Relaxed point defects in RuOs (Pmma)

Each is one defect in a periodic cell, named by the atoms that it adds and removes. Nearby atoms may have rearranged, and its site needn't be the most stable one. Unless it was free, the lattice is the bulk crystal's, which may come from another functional.

Cu in place of one Ru atom (CuOs24Ru23), relaxed in r2SCAN:
48
Lattice="0 8.1474 -4.7161 0 8.1474 4.7161 8.5847 0 4.7161" pbc="T T T"
Cu 1.078 8.15 -3.936
Os 1.078 4.079 -1.58
Os 1.079 6.8 -1.576
Os 1.079 9.5 -1.576
Os 1.078 12.221 -1.581
Ru 3.231 5.432 -0.781
Ru 3.227 8.15 -0.785
Ru 3.231 10.868 -0.781
Ru 1.078 2.725 0.78
Ru 1.079 5.437 0.784
Ru 5.371 5.433 0.79
Ru 1.078 8.15 0.783
Ru 5.363 8.15 0.79
Ru 1.079 10.864 0.784
Ru 5.371 10.867 0.791
Ru 1.078 13.575 0.779
Os 3.244 1.348 1.58
Os 3.222 4.078 1.583
Os 3.226 6.791 1.58
Os 7.498 6.806 1.58
Os 3.226 9.51 1.58
Os 7.498 9.495 1.58
Os 3.222 12.222 1.583
Os 3.244 14.953 1.58
Os 5.371 1.362 3.137
Os 5.37 4.076 3.141
Os 1.079 6.792 3.133
Os 5.371 6.792 3.136
Os 1.079 9.509 3.133
Os 5.371 9.509 3.137
Os 5.37 12.225 3.141
Os 5.371 14.939 3.137
Ru 7.522 2.713 3.934
Ru 3.219 5.44 3.933
Ru 7.509 5.432 3.935
Ru 3.247 8.15 3.948
Ru 7.516 8.15 3.931
Ru 3.219 10.861 3.934
Ru 7.509 10.869 3.935
Ru 7.522 13.587 3.933
Ru 5.37 5.434 5.506
Ru 5.378 8.15 5.505
Ru 5.37 10.867 5.506
Os 7.518 4.079 6.299
Os 7.516 6.791 6.296
Os 7.516 9.51 6.296
Os 7.518 12.222 6.298
Ru 7.494 8.15 8.664

Cu in place of one Os atom (CuOs23Ru24), relaxed in r2SCAN:
48
Lattice="0 8.1474 -4.7161 0 8.1474 4.7161 8.5847 0 4.7161" pbc="T T T"
Ru 1.073 8.141 -3.936
Os 1.073 4.075 -1.574
Os 1.073 6.787 -1.576
Cu 1.073 9.505 -1.582
Os 1.073 12.224 -1.576
Ru 3.223 5.429 -0.78
Ru 3.245 8.151 -0.79
Ru 3.245 10.86 -0.79
Ru 1.073 2.723 0.78
Ru 1.073 5.435 0.789
Ru 5.365 5.432 0.789
Ru 1.073 8.142 0.79
Ru 5.37 8.145 0.782
Ru 1.073 10.869 0.79
Ru 5.37 10.865 0.782
Ru 1.073 13.576 0.789
Os 3.251 1.358 1.58
Os 3.21 4.068 1.582
Os 3.223 6.787 1.582
Os 7.52 6.796 1.582
Os 3.205 9.505 1.562
Os 7.48 9.505 1.58
Os 3.223 12.223 1.582
Os 3.21 14.943 1.582
Os 5.368 1.358 3.133
Os 5.367 4.076 3.142
Os 1.073 6.788 3.142
Os 5.363 6.787 3.142
Os 1.073 9.505 3.141
Os 5.363 9.505 3.133
Os 5.363 12.223 3.142
Os 5.367 14.935 3.142
Ru 7.509 2.719 3.926
Ru 3.223 5.434 3.936
Ru 7.508 5.429 3.936
Ru 3.222 8.144 3.926
Ru 7.486 8.151 3.926
Ru 3.222 10.867 3.926
Ru 7.486 10.86 3.926
Ru 7.508 13.581 3.936
Ru 5.365 5.432 5.505
Ru 5.36 8.145 5.498
Ru 5.36 10.865 5.498
Os 7.52 4.068 6.298
Os 7.507 6.787 6.298
Os 7.526 9.505 6.278
Os 7.507 12.223 6.298
Ru 7.509 8.144 8.642
